Relaxed structures from a DFT study of SiH3SiH adsorbed on Si-terminated tetragonal MoSi2(112)

They can include metastable forms and reference structures, such as a clean host or a free molecule. Learned potentials proposed many of the starting structures, and made any amorphous part.

A slab (H4Mo24Si62), relaxed in rev-vdW-DF2 with the first 48 atoms held:
90
Lattice="12.8556 0 0 -3.222 9.6417 0 0 0 25" pbc="T T F"
Si 3.178 3.18 6
Si 9.606 3.18 6
Si -0.039 6.394 6
Si 6.389 6.394 6
Si 3.172 9.608 6
Si 9.6 9.608 6
Si 5.609 2.397 6.673
Si 12.036 2.397 6.673
Si 2.392 5.611 6.673
Si 8.82 5.611 6.673
Si -0.825 8.825 6.673
Si 5.603 8.825 6.673
Mo 1.581 1.583 7.321
Mo 8.009 1.583 7.321
Mo 4.793 4.797 7.321
Mo 11.22 4.797 7.321
Mo 1.576 8.011 7.321
Mo 8.004 8.011 7.321
Si 3.982 0.769 7.968
Si 10.41 0.769 7.968
Si 0.765 3.983 7.968
Si 7.193 3.983 7.968
Si 3.977 7.197 7.968
Si 10.404 7.197 7.968
Si 3.196 3.199 8.641
Si 9.624 3.199 8.641
Si -0.02 6.413 8.641
Si 6.407 6.413 8.641
Si 3.191 9.627 8.641
Si 9.619 9.627 8.641
Mo 5.597 2.385 9.289
Mo 12.024 2.385 9.289
Mo 2.38 5.599 9.289
Mo 8.808 5.599 9.289
Mo -0.836 8.813 9.289
Mo 5.591 8.813 9.289
Si 1.57 1.571 9.937
Si 7.997 1.571 9.937
Si 4.781 4.785 9.937
Si 11.209 4.785 9.937
Si 1.564 7.999 9.937
Si 7.992 7.999 9.937
Si 4 0.787 10.609
Si 10.428 0.787 10.609
Si 0.784 4.001 10.609
Si 7.212 4.001 10.609
Si 3.995 7.215 10.609
Si 10.423 7.215 10.609
Mo 3.189 3.19 11.275
Mo 9.617 3.186 11.26
Mo -0.029 6.4 11.258
Mo 6.399 6.4 11.262
Mo 3.182 9.614 11.264
Mo 9.611 9.623 11.271
Si 2.375 5.625 11.847
Si 5.6 8.829 11.847
Si 5.608 2.398 11.852
Si 12.042 2.405 11.896
Si 8.825 5.614 11.851
Si -0.825 8.832 11.855
Si 1.576 1.575 12.741
Si 8.019 1.564 12.727
Si 4.83 4.785 12.694
Si 11.229 4.769 12.723
Si 1.596 7.995 12.727
Si 8.013 7.987 12.726
Mo 4.025 0.803 13.17
Mo 10.44 0.8 13.16
Mo 0.817 4.045 13.205
Mo 7.239 4.023 13.172
Mo -2.404 7.231 13.174
Mo 4.033 7.249 13.175
Si 0.008 6.358 13.839
Si 3.22 3.106 13.871
Si 9.653 3.137 13.855
Si 6.443 6.36 13.864
Si 9.65 9.542 13.856
Si 3.214 9.57 13.864
Si 5.865 2.277 14.327
Si 2.76 5.439 14.284
Si 9.065 5.496 14.333
Si -0.546 8.685 14.343
Si 5.852 8.722 14.324
Si -0.626 2.135 14.446
Si 0.204 3.801 15.755
H -0.886 4.648 16.349
H 2.506 1.93 16.77
Si 1.784 3.11 17.337
H 2.788 4.184 17.619
H 1.131 2.725 18.625

A slab (H4Mo24Si62), relaxed in rev-vdW-DF2 with the first 48 atoms held:
90
Lattice="12.8556 0 0 -3.222 9.6417 0 0 0 25" pbc="T T F"
Si 3.178 3.18 6
Si 9.606 3.18 6
Si -0.039 6.394 6
Si 6.389 6.394 6
Si 3.172 9.608 6
Si 9.6 9.608 6
Si 5.609 2.397 6.673
Si 12.036 2.397 6.673
Si 2.392 5.611 6.673
Si 8.82 5.611 6.673
Si -0.825 8.825 6.673
Si 5.603 8.825 6.673
Mo 1.581 1.583 7.321
Mo 8.009 1.583 7.321
Mo 4.793 4.797 7.321
Mo 11.22 4.797 7.321
Mo 1.576 8.011 7.321
Mo 8.004 8.011 7.321
Si 3.982 0.769 7.968
Si 10.41 0.769 7.968
Si 0.765 3.983 7.968
Si 7.193 3.983 7.968
Si 3.977 7.197 7.968
Si 10.404 7.197 7.968
Si 3.196 3.199 8.641
Si 9.624 3.199 8.641
Si -0.02 6.413 8.641
Si 6.407 6.413 8.641
Si 3.191 9.627 8.641
Si 9.619 9.627 8.641
Mo 5.597 2.385 9.289
Mo 12.024 2.385 9.289
Mo 2.38 5.599 9.289
Mo 8.808 5.599 9.289
Mo -0.836 8.813 9.289
Mo 5.591 8.813 9.289
Si 1.57 1.571 9.937
Si 7.997 1.571 9.937
Si 4.781 4.785 9.937
Si 11.209 4.785 9.937
Si 1.564 7.999 9.937
Si 7.992 7.999 9.937
Si 4 0.787 10.609
Si 10.428 0.787 10.609
Si 0.784 4.001 10.609
Si 7.212 4.001 10.609
Si 3.995 7.215 10.609
Si 10.423 7.215 10.609
Mo 3.191 3.19 11.269
Mo 9.618 3.186 11.267
Mo -0.027 6.4 11.261
Mo 6.397 6.401 11.262
Mo 3.182 9.615 11.265
Mo 9.607 9.622 11.26
Si 8.826 5.614 11.847
Si 5.599 8.83 11.847
Si 5.604 2.401 11.852
Si 12.046 2.404 11.891
Si 2.376 5.622 11.857
Si -0.828 8.837 11.853
Si 1.572 1.571 12.737
Si 8.021 1.565 12.726
Si 4.829 4.789 12.687
Si 11.234 4.773 12.749
Si 1.591 7.994 12.726
Si 8.013 7.993 12.727
Mo 4.023 0.805 13.174
Mo 10.438 0.801 13.163
Mo 0.827 4.033 13.206
Mo 7.237 4.025 13.174
Mo -2.409 7.238 13.165
Mo 4.032 7.249 13.177
Si 0.011 6.357 13.845
Si 9.652 9.564 13.847
Si 3.218 3.108 13.862
Si 9.654 3.157 13.862
Si 6.436 6.362 13.863
Si 3.209 9.561 13.865
Si 5.891 2.26 14.325
Si 2.753 5.435 14.307
Si 9.026 5.537 14.326
Si -0.56 8.686 14.337
Si 5.849 8.723 14.323
Si -0.675 2.181 14.447
Si 0.573 3.539 15.787
H 1.657 2.758 16.479
H 10.931 5.256 16.654
Si -0.596 4.929 17.257
H 0.147 6.21 17.482
H -0.804 4.262 18.578

A slab (H4Mo24Si62), relaxed in rev-vdW-DF2 with the first 48 atoms held:
90
Lattice="12.8556 0 0 -3.222 9.6417 0 0 0 25" pbc="T T F"
Si 3.178 3.18 6
Si 9.606 3.18 6
Si -0.039 6.394 6
Si 6.389 6.394 6
Si 3.172 9.608 6
Si 9.6 9.608 6
Si 5.609 2.397 6.673
Si 12.036 2.397 6.673
Si 2.392 5.611 6.673
Si 8.82 5.611 6.673
Si -0.825 8.825 6.673
Si 5.603 8.825 6.673
Mo 1.581 1.583 7.321
Mo 8.009 1.583 7.321
Mo 4.793 4.797 7.321
Mo 11.22 4.797 7.321
Mo 1.576 8.011 7.321
Mo 8.004 8.011 7.321
Si 3.982 0.769 7.968
Si 10.41 0.769 7.968
Si 0.765 3.983 7.968
Si 7.193 3.983 7.968
Si 3.977 7.197 7.968
Si 10.404 7.197 7.968
Si 3.196 3.199 8.641
Si 9.624 3.199 8.641
Si -0.02 6.413 8.641
Si 6.407 6.413 8.641
Si 3.191 9.627 8.641
Si 9.619 9.627 8.641
Mo 5.597 2.385 9.289
Mo 12.024 2.385 9.289
Mo 2.38 5.599 9.289
Mo 8.808 5.599 9.289
Mo -0.836 8.813 9.289
Mo 5.591 8.813 9.289
Si 1.57 1.571 9.937
Si 7.997 1.571 9.937
Si 4.781 4.785 9.937
Si 11.209 4.785 9.937
Si 1.564 7.999 9.937
Si 7.992 7.999 9.937
Si 4 0.787 10.609
Si 10.428 0.787 10.609
Si 0.784 4.001 10.609
Si 7.212 4.001 10.609
Si 3.995 7.215 10.609
Si 10.423 7.215 10.609
Mo 3.181 3.193 11.265
Mo 9.628 3.19 11.275
Mo -0.022 6.398 11.255
Mo 6.416 6.417 11.322
Mo 3.176 9.62 11.258
Mo 9.608 9.62 11.262
Si -0.821 8.829 11.844
Si 5.604 2.397 11.861
Si 12.031 2.394 11.853
Si 2.392 5.609 11.852
Si 8.809 5.618 11.918
Si 5.614 8.822 11.851
Si 1.583 1.574 12.71
Si 7.976 1.584 12.707
Si -1.603 4.797 12.663
Si 4.768 4.784 12.733
Si 1.564 8.005 12.716
Si 8.026 8.024 12.71
Mo 7.215 3.99 13.138
Mo -2.387 7.229 13.145
Mo 4.013 0.811 13.177
Mo 10.446 0.809 13.174
Mo 0.797 4.021 13.176
Mo 4.002 7.246 13.164
Si 6.342 0.006 13.854
Si 9.595 3.132 13.856
Si 3.167 3.203 13.867
Si -0.027 6.398 13.852
Si 6.287 6.378 13.898
Si 9.623 9.567 13.859
Si -0.623 2.299 14.331
Si 2.397 5.72 14.342
Si -0.753 8.834 14.322
Si 5.451 9.084 14.312
Si 5.581 2.556 14.362
Si 9.186 5.426 14.416
Si 7.551 6.183 15.893
H 8.844 9.037 16.593
H 6.84 5.119 16.679
Si 7.903 8.079 17.248
H 6.615 8.782 17.536
H 8.504 7.622 18.539

A slab (H4Mo24Si62), relaxed in rev-vdW-DF2 with the first 48 atoms held:
90
Lattice="12.8556 0 0 -3.222 9.6417 0 0 0 25" pbc="T T F"
Si 3.178 3.18 6
Si 9.606 3.18 6
Si -0.039 6.394 6
Si 6.389 6.394 6
Si 3.172 9.608 6
Si 9.6 9.608 6
Si 5.609 2.397 6.673
Si 12.036 2.397 6.673
Si 2.392 5.611 6.673
Si 8.82 5.611 6.673
Si -0.825 8.825 6.673
Si 5.603 8.825 6.673
Mo 1.581 1.583 7.321
Mo 8.009 1.583 7.321
Mo 4.793 4.797 7.321
Mo 11.22 4.797 7.321
Mo 1.576 8.011 7.321
Mo 8.004 8.011 7.321
Si 3.982 0.769 7.968
Si 10.41 0.769 7.968
Si 0.765 3.983 7.968
Si 7.193 3.983 7.968
Si 3.977 7.197 7.968
Si 10.404 7.197 7.968
Si 3.196 3.199 8.641
Si 9.624 3.199 8.641
Si -0.02 6.413 8.641
Si 6.407 6.413 8.641
Si 3.191 9.627 8.641
Si 9.619 9.627 8.641
Mo 5.597 2.385 9.289
Mo 12.024 2.385 9.289
Mo 2.38 5.599 9.289
Mo 8.808 5.599 9.289
Mo -0.836 8.813 9.289
Mo 5.591 8.813 9.289
Si 1.57 1.571 9.937
Si 7.997 1.571 9.937
Si 4.781 4.785 9.937
Si 11.209 4.785 9.937
Si 1.564 7.999 9.937
Si 7.992 7.999 9.937
Si 4 0.787 10.609
Si 10.428 0.787 10.609
Si 0.784 4.001 10.609
Si 7.212 4.001 10.609
Si 3.995 7.215 10.609
Si 10.423 7.215 10.609
Mo 3.187 3.187 11.264
Mo 9.617 3.195 11.271
Mo -0.028 6.404 11.275
Mo 6.401 6.4 11.26
Mo 3.182 9.614 11.262
Mo 9.61 9.614 11.258
Si 5.606 2.401 11.847
Si -0.841 8.838 11.847
Si 12.036 2.404 11.855
Si 2.392 5.612 11.852
Si 8.825 5.618 11.895
Si 5.608 8.828 11.851
Si 1.602 1.567 12.727
Si 8.019 1.559 12.726
Si 4.803 4.778 12.727
Si 11.216 4.788 12.741
Si 1.614 7.999 12.693
Si 8.012 7.983 12.722
Mo 4.039 0.821 13.175
Mo 10.458 0.803 13.174
Mo 0.809 4.017 13.171
Mo 7.223 4.014 13.161
Mo 4.023 7.237 13.172
Mo -2.4 7.259 13.205
Si 9.647 9.572 13.839
Si 3.22 3.141 13.864
Si 9.656 3.114 13.856
Si 0.003 6.32 13.871
Si 6.436 6.351 13.856
Si 3.226 9.572 13.864
Si -0.54 2.257 14.343
Si 5.861 2.292 14.323
Si 2.651 5.49 14.326
Si -0.455 8.652 14.284
Si 5.852 8.708 14.333
Si 9.014 5.348 14.444
Si 9.839 7.017 15.753
H 8.743 7.86 16.343
H -0.679 5.189 16.776
Si -1.438 6.345 17.345
H -0.464 7.44 17.649
H 10.76 5.93 18.621
